Relaxed structures: P-4m2 AlInAs2(100) [zincblende (110)] on Ibam Na3AgO2(110)

3 cells of AlInAs2(100) on 2 of Na3AgO2(110), with [001] along [001]; the film is strained by −1.1% and −3.0% in the plane and +1.4% along its normal. The learned potential PET-MAD placed the film on the substrate, for up to three pairs of terminations. DFT then relaxed up to 6 Å on each side of the interface, with the rest of the substrate held and the rest of the film rigid, and the same atoms of each slab alone.

The interface (20 Ag, 18 Al, 36 As, 18 In, 60 Na and 40 O atoms), relaxed in r2SCAN+rVV10:
192
Lattice="5.8319 0 0 0 12.0514 0 0 0 64" pbc="T T F"
Na 4.107 0.372 7.74
Na 1.192 6.398 7.74
O 5.536 1.925 8.232
O 2.62 7.951 8.232
Na 1.273 3.345 8.895
Na 4.37 3.701 8.856
Na 4.189 9.371 8.895
Na 1.454 9.727 8.856
O 0.104 5.243 9.421
O 3.02 11.269 9.421
Ag 2.864 1.202 10.07
Ag 5.754 1.171 10.119
Ag 2.838 7.196 10.119
Ag 5.78 7.227 10.07
O 2.88 3.207 10.652
O 5.796 9.233 10.652
Na 1.472 4.893 11.245
Na 4.392 4.91 11.239
Na 1.476 10.936 11.239
Na 4.388 10.919 11.245
O 0.014 0.518 12.096
O 2.93 6.544 12.096
Na 1.443 2.382 12.486
Na 4.363 2.386 12.481
Na 1.447 8.412 12.481
Na 4.359 8.408 12.486
O 5.826 4.226 12.922
O 2.91 10.252 12.922
Na 1.458 5.903 13.744
Na 4.374 5.903 13.744
Na 1.458 11.929 13.744
Na 4.374 11.929 13.744
O 2.916 1.617 14.227
O 0 7.643 14.227
Ag 0 3.59 14.902
Ag 2.916 3.59 14.902
Ag 0 9.616 14.902
Ag 2.916 9.616 14.902
O 2.916 5.564 15.577
O 0 11.589 15.577
Na 1.458 1.278 16.061
Na 4.374 1.278 16.061
Na 1.458 7.303 16.061
Na 4.374 7.303 16.061
O 0 2.949 16.886
O 2.916 8.975 16.886
Na 1.458 4.799 17.315
Na 4.374 4.799 17.315
Na 1.458 10.825 17.315
Na 4.374 10.825 17.315
O 2.916 0.623 17.744
O 0 6.649 17.744
Na 1.458 2.295 18.57
Na 4.374 2.295 18.57
Na 1.458 8.32 18.57
Na 4.374 8.32 18.57
O 2.916 4.035 19.053
O 0 10.06 19.053
Ag 0 6.008 19.728
Ag 2.916 6.008 19.728
Ag 0 12.034 19.728
Ag 2.916 12.034 19.728
O 0 1.955 20.403
O 2.916 7.981 20.403
Na 1.458 3.695 20.886
Na 4.374 3.695 20.886
Na 1.458 9.721 20.886
Na 4.374 9.721 20.886
O 0 5.367 21.712
O 2.916 11.392 21.712
Na 1.458 1.191 22.141
Na 4.374 1.191 22.141
Na 1.458 7.217 22.141
Na 4.374 7.217 22.141
O 2.916 3.041 22.57
O 0 9.067 22.57
Na 1.458 4.712 23.395
Na 4.374 4.712 23.395
Na 1.458 10.738 23.395
Na 4.374 10.738 23.395
O 0 0.426 23.879
O 2.916 6.452 23.879
Ag 0 2.4 24.554
Ag 2.916 2.4 24.554
Ag 0 8.425 24.554
Ag 2.916 8.425 24.554
O 0 4.373 25.229
O 2.916 10.398 25.229
Na 1.458 0.087 25.712
Na 4.374 0.087 25.712
Na 1.458 6.113 25.712
Na 4.374 6.113 25.712
O 2.965 1.77 26.511
O 5.773 7.772 26.54
Na 1.489 3.614 26.95
Na 4.365 3.665 27.01
Na 1.441 9.594 26.962
Na 4.373 9.621 26.968
O 0.075 11.447 27.402
O 2.854 5.425 27.55
Na 4.559 1.171 28.016
Na 1.282 7.036 28.224
Na 1.717 1.171 28.309
Na 4.232 7.11 28.255
O 0.131 2.834 28.571
O 2.735 8.76 28.783
Ag 2.944 10.758 29.273
Ag 5.725 4.697 29.413
Ag 5.831 10.902 29.414
Ag 2.657 5.024 29.72
O 3.432 0.631 29.827
O 5.526 6.689 30.094
Na 5.616 1.634 30.441
Na 1.137 8.431 30.468
Na 4.181 8.46 30.752
Na 3.068 2.442 31.102
O 5.571 10.263 31.45
Na 3.748 11.544 31.793
O 5.004 3.13 31.892
Na 4.767 5.38 31.89
As 1.938 4.84 32.632
As 1.639 0.839 32.948
Al 0.602 10.661 32.912
As 2.285 8.872 32.959
Al 0.308 2.888 33.125
Al 1.099 6.912 33.529
In 3.285 0.812 34.992
In 3.348 4.782 34.967
As 5.075 10.913 35.037
As 5.082 6.787 35.115
As 4.96 2.808 35.245
In 3.534 8.889 35.24
As 1.88 0.814 37.202
Al 0.497 2.821 37.248
As 1.894 4.83 37.163
Al 0.507 6.809 37.24
As 1.843 8.848 37.215
Al 0.474 10.89 37.184
In 3.401 0.812 39.31
As 5.03 2.823 39.311
In 3.401 4.829 39.31
As 5.03 6.84 39.311
In 3.401 8.846 39.31
As 5.03 10.858 39.311
As 1.858 0.808 41.407
Al 0.488 2.818 41.409
As 1.858 4.825 41.407
Al 0.488 6.835 41.409
As 1.858 8.842 41.407
Al 0.488 10.852 41.409
In 3.401 0.812 43.506
As 5.03 2.823 43.507
In 3.401 4.829 43.506
As 5.03 6.84 43.507
In 3.401 8.846 43.506
As 5.03 10.858 43.507
As 1.858 0.808 45.603
Al 0.488 2.818 45.605
As 1.858 4.825 45.603
Al 0.488 6.835 45.605
As 1.858 8.842 45.603
Al 0.488 10.852 45.605
In 3.401 0.812 47.702
As 5.03 2.823 47.703
In 3.401 4.829 47.702
As 5.03 6.84 47.703
In 3.401 8.846 47.702
As 5.03 10.858 47.703
As 1.858 0.808 49.799
Al 0.488 2.818 49.801
As 1.858 4.825 49.799
Al 0.488 6.835 49.801
As 1.858 8.842 49.799
Al 0.488 10.852 49.801
In 3.419 0.809 51.866
As 5.06 2.818 51.914
In 3.419 4.827 51.866
As 5.06 6.835 51.914
In 3.419 8.844 51.866
As 5.06 10.853 51.914
As 1.865 0.807 53.978
As 1.865 4.824 53.978
As 1.865 8.842 53.978
Al 0.488 2.816 54.066
Al 0.488 6.833 54.066
Al 0.488 10.851 54.066
In 3.85 0.808 55.61
In 3.85 4.825 55.61
In 3.85 8.842 55.61
As 5.268 2.816 56.288
As 5.268 6.833 56.288
As 5.268 10.85 56.288

The strained slab of P-4m2 AlInAs2(100) [zincblende (110)] alone (18 Al, 36 As and 18 In atoms), relaxed in r2SCAN+rVV10:
72
Lattice="5.8319 0 0 0 12.0514 0 0 0 38.4" pbc="T T F"
As 2.007 0.807 7.393
As 2.007 4.824 7.393
As 2.007 8.841 7.393
Al 0.906 2.816 8.188
Al 0.906 6.833 8.188
Al 0.906 10.85 8.188
In 3.365 0.807 9.671
In 3.365 4.824 9.671
In 3.365 8.841 9.671
As 5.003 2.815 9.88
As 5.003 6.832 9.88
As 5.003 10.85 9.88
As 1.894 0.806 11.873
Al 0.506 2.814 11.95
As 1.894 4.823 11.873
Al 0.506 6.832 11.95
As 1.894 8.84 11.872
Al 0.506 10.849 11.95
In 3.401 0.802 14.012
As 5.03 2.814 14.013
In 3.401 4.82 14.012
As 5.03 6.831 14.013
In 3.401 8.837 14.012
As 5.03 10.848 14.013
As 1.858 0.798 16.11
Al 0.488 2.808 16.111
As 1.858 4.815 16.11
Al 0.488 6.825 16.111
As 1.858 8.832 16.11
Al 0.488 10.843 16.111
In 3.401 0.802 18.208
As 5.03 2.814 18.209
In 3.401 4.82 18.208
As 5.03 6.831 18.209
In 3.401 8.837 18.208
As 5.03 10.848 18.209
As 1.858 0.798 20.305
Al 0.488 2.808 20.307
As 1.858 4.815 20.305
Al 0.488 6.825 20.307
As 1.858 8.832 20.305
Al 0.488 10.843 20.307
In 3.401 0.802 22.404
As 5.03 2.814 22.405
In 3.401 4.82 22.404
As 5.03 6.831 22.405
In 3.401 8.837 22.404
As 5.03 10.848 22.405
As 1.858 0.798 24.501
Al 0.488 2.808 24.503
As 1.858 4.815 24.501
Al 0.488 6.825 24.503
As 1.858 8.832 24.501
Al 0.488 10.843 24.503
In 3.419 0.8 26.568
As 5.06 2.809 26.616
In 3.419 4.817 26.568
As 5.06 6.826 26.616
In 3.419 8.834 26.568
As 5.06 10.843 26.616
As 1.865 0.798 28.68
As 1.865 4.815 28.68
As 1.865 8.832 28.68
Al 0.488 2.807 28.768
Al 0.488 6.824 28.768
Al 0.488 10.841 28.768
In 3.85 0.798 30.312
In 3.85 4.816 30.312
In 3.85 8.833 30.312
As 5.268 2.806 30.99
As 5.268 6.823 30.99
As 5.268 10.84 30.99

The interface (20 Ag, 18 Al, 36 As, 18 In, 60 Na and 40 O atoms), relaxed in r2SCAN+rVV10:
192
Lattice="5.8319 0 0 0 12.0514 0 0 0 64" pbc="T T F"
Na 4.107 0.372 7.522
Na 1.192 6.398 7.522
O 5.536 1.925 8.014
O 2.62 7.951 8.014
Na 4.37 3.701 8.638
Na 1.454 9.727 8.638
Na 1.273 3.345 8.677
Na 4.189 9.371 8.677
O 0.104 5.243 9.203
O 3.02 11.269 9.203
Ag 2.864 1.202 9.852
Ag 5.754 1.171 9.901
Ag 2.838 7.196 9.901
Ag 5.78 7.227 9.852
O 2.88 3.207 10.434
O 5.796 9.233 10.434
Na 1.472 4.893 11.026
Na 4.392 4.91 11.021
Na 1.476 10.936 11.021
Na 4.388 10.919 11.026
O 0.014 0.518 11.878
O 2.93 6.544 11.878
Na 1.443 2.382 12.268
Na 4.363 2.386 12.263
Na 1.447 8.412 12.263
Na 4.359 8.408 12.268
O 5.826 4.226 12.704
O 2.91 10.252 12.704
Na 1.458 5.903 13.525
Na 4.374 5.903 13.525
Na 1.458 11.929 13.525
Na 4.374 11.929 13.525
O 2.916 1.617 14.009
O 0 7.643 14.009
Ag 0 3.59 14.684
Ag 2.916 3.59 14.684
Ag 0 9.616 14.684
Ag 2.916 9.616 14.684
O 2.916 5.564 15.359
O 0 11.589 15.359
Na 1.458 1.278 15.842
Na 4.374 1.278 15.842
Na 1.458 7.303 15.842
Na 4.374 7.303 15.842
O 0 2.949 16.668
O 2.916 8.975 16.668
Na 1.458 4.799 17.097
Na 4.374 4.799 17.097
Na 1.458 10.825 17.097
Na 4.374 10.825 17.097
O 2.916 0.623 17.526
O 0 6.649 17.526
Na 1.458 2.295 18.351
Na 4.374 2.295 18.351
Na 1.458 8.32 18.351
Na 4.374 8.32 18.351
O 2.916 4.035 18.835
O 0 10.06 18.835
Ag 0 6.008 19.51
Ag 2.916 6.008 19.51
Ag 0 12.034 19.51
Ag 2.916 12.034 19.51
O 0 1.955 20.184
O 2.916 7.981 20.184
Na 1.458 3.695 20.668
Na 4.374 3.695 20.668
Na 1.458 9.721 20.668
Na 4.374 9.721 20.668
O 0 5.367 21.494
O 2.916 11.392 21.494
Na 1.458 1.191 21.923
Na 4.374 1.191 21.923
Na 1.458 7.217 21.923
Na 4.374 7.217 21.923
O 2.916 3.041 22.352
O 0 9.067 22.352
Na 1.458 4.712 23.177
Na 4.374 4.712 23.177
Na 1.458 10.738 23.177
Na 4.374 10.738 23.177
O 0 0.426 23.661
O 2.916 6.452 23.661
Ag 0 2.4 24.336
Ag 2.916 2.4 24.336
Ag 0 8.425 24.336
Ag 2.916 8.425 24.336
O 0 4.373 25.01
O 2.916 10.398 25.01
Na 1.458 0.087 25.494
Na 4.374 0.087 25.494
Na 1.458 6.113 25.494
Na 4.374 6.113 25.494
O 2.958 1.763 26.296
O 5.78 7.775 26.333
Na 1.486 3.593 26.699
Na 4.399 3.64 26.752
Na 1.435 9.582 26.777
Na 4.369 9.628 26.759
O 2.887 5.437 27.19
O 0.052 11.456 27.198
Na 4.487 1.148 27.859
Na 4.249 7.108 28.049
Na 1.664 1.145 28.093
Na 1.289 7.012 28.062
O 0.132 2.816 28.358
O 2.713 8.725 28.646
Ag 2.887 10.739 29.109
Ag 2.811 4.794 29.242
Ag 5.789 10.862 29.201
Ag 5.786 4.65 29.27
O 3.296 0.637 29.678
O 5.517 6.631 29.928
Na 5.511 1.615 30.24
Na 1.103 8.415 30.416
Na 4.128 8.404 30.567
Na 2.915 2.395 31.057
O 5.475 10.164 31.174
O 4.906 3.196 31.561
Na 3.68 11.486 31.618
Na 4.66 5.383 31.718
As 2.038 4.733 32.962
As 2.338 8.792 33.018
In 0.525 10.649 33.017
As 1.814 0.825 33.141
In 0.191 2.853 33.215
In 0.835 6.856 33.659
As 4.654 10.836 35.076
Al 3.123 0.735 35.178
Al 3.193 4.726 35.158
As 4.61 6.764 35.211
As 4.526 2.732 35.298
Al 3.313 8.843 35.252
As 1.942 0.729 37.333
In 0.325 2.749 37.313
As 1.952 4.771 37.297
In 0.333 6.771 37.336
As 1.942 8.805 37.298
In 0.277 10.812 37.257
Al 3.236 0.751 39.402
As 4.606 2.758 39.401
Al 3.236 4.768 39.402
As 4.606 6.775 39.401
Al 3.236 8.785 39.402
As 4.606 10.792 39.401
As 1.946 0.756 41.5
In 0.317 2.762 41.499
As 1.946 4.774 41.5
In 0.317 6.779 41.499
As 1.946 8.791 41.5
In 0.317 10.797 41.499
Al 3.236 0.751 43.598
As 4.606 2.758 43.596
Al 3.236 4.768 43.598
As 4.606 6.775 43.596
Al 3.236 8.785 43.598
As 4.606 10.792 43.596
As 1.946 0.756 45.696
In 0.317 2.762 45.695
As 1.946 4.774 45.696
In 0.317 6.779 45.695
As 1.946 8.791 45.696
In 0.317 10.797 45.695
Al 3.236 0.751 47.794
As 4.606 2.758 47.792
Al 3.236 4.768 47.794
As 4.606 6.775 47.792
Al 3.236 8.785 47.794
As 4.606 10.792 47.792
As 1.946 0.756 49.892
In 0.317 2.762 49.891
As 1.946 4.774 49.892
In 0.317 6.779 49.891
As 1.946 8.791 49.892
In 0.317 10.797 49.891
Al 3.257 0.758 51.955
As 4.638 2.767 52.022
Al 3.257 4.775 51.955
As 4.638 6.784 52.022
Al 3.257 8.792 51.955
As 4.638 10.801 52.022
As 1.925 0.754 54.018
As 1.925 4.771 54.018
As 1.925 8.789 54.018
In 0.281 2.762 54.224
In 0.281 6.779 54.224
In 0.281 10.797 54.224
Al 3.648 0.759 55.718
Al 3.648 4.776 55.718
Al 3.648 8.793 55.718
As 4.75 2.765 56.496
As 4.75 6.782 56.496
As 4.75 10.799 56.496

The strained slab of P-4m2 AlInAs2(100) [zincblende (110)] alone (18 Al, 36 As and 18 In atoms), relaxed in r2SCAN+rVV10:
72
Lattice="5.8319 0 0 0 12.0514 0 0 0 38.4" pbc="T T F"
As 2.187 0.746 7.411
As 2.188 4.763 7.411
As 2.187 8.78 7.41
In 0.762 2.755 8.081
In 0.762 6.772 8.081
In 0.763 10.789 8.081
Al 3.239 0.748 9.633
Al 3.239 4.766 9.633
Al 3.239 8.782 9.632
As 4.612 2.756 9.715
As 4.613 6.774 9.714
As 4.613 10.79 9.715
As 1.978 0.744 11.784
In 0.335 2.752 11.826
As 1.978 4.761 11.784
In 0.335 6.769 11.826
As 1.978 8.778 11.783
In 0.336 10.785 11.827
Al 3.237 0.743 13.896
As 4.607 2.75 13.894
Al 3.237 4.76 13.896
As 4.607 6.767 13.894
Al 3.237 8.777 13.896
As 4.607 10.784 13.894
As 1.948 0.749 15.994
In 0.319 2.755 15.992
As 1.948 4.766 15.994
In 0.319 6.772 15.992
As 1.948 8.783 15.994
In 0.319 10.789 15.992
Al 3.237 0.743 18.091
As 4.607 2.75 18.09
Al 3.237 4.76 18.091
As 4.607 6.767 18.09
Al 3.237 8.777 18.091
As 4.607 10.784 18.09
As 1.948 0.749 20.189
In 0.319 2.755 20.188
As 1.948 4.766 20.189
In 0.319 6.772 20.188
As 1.948 8.783 20.189
In 0.319 10.789 20.188
Al 3.237 0.743 22.287
As 4.607 2.75 22.286
Al 3.237 4.76 22.287
As 4.607 6.767 22.286
Al 3.237 8.777 22.287
As 4.607 10.784 22.286
As 1.948 0.749 24.385
In 0.319 2.755 24.384
As 1.948 4.766 24.385
In 0.319 6.772 24.384
As 1.948 8.783 24.385
In 0.319 10.789 24.384
Al 3.259 0.75 26.449
Al 3.259 4.767 26.449
Al 3.259 8.784 26.449
As 4.639 2.759 26.515
As 4.639 6.776 26.515
As 4.639 10.793 26.515
As 1.926 0.746 28.512
As 1.926 4.763 28.512
As 1.926 8.781 28.512
In 0.283 2.754 28.717
In 0.283 6.772 28.717
In 0.283 10.789 28.717
Al 3.649 0.751 30.211
Al 3.649 4.768 30.211
Al 3.649 8.785 30.211
As 4.751 2.757 30.99
As 4.751 6.774 30.99
As 4.751 10.791 30.99
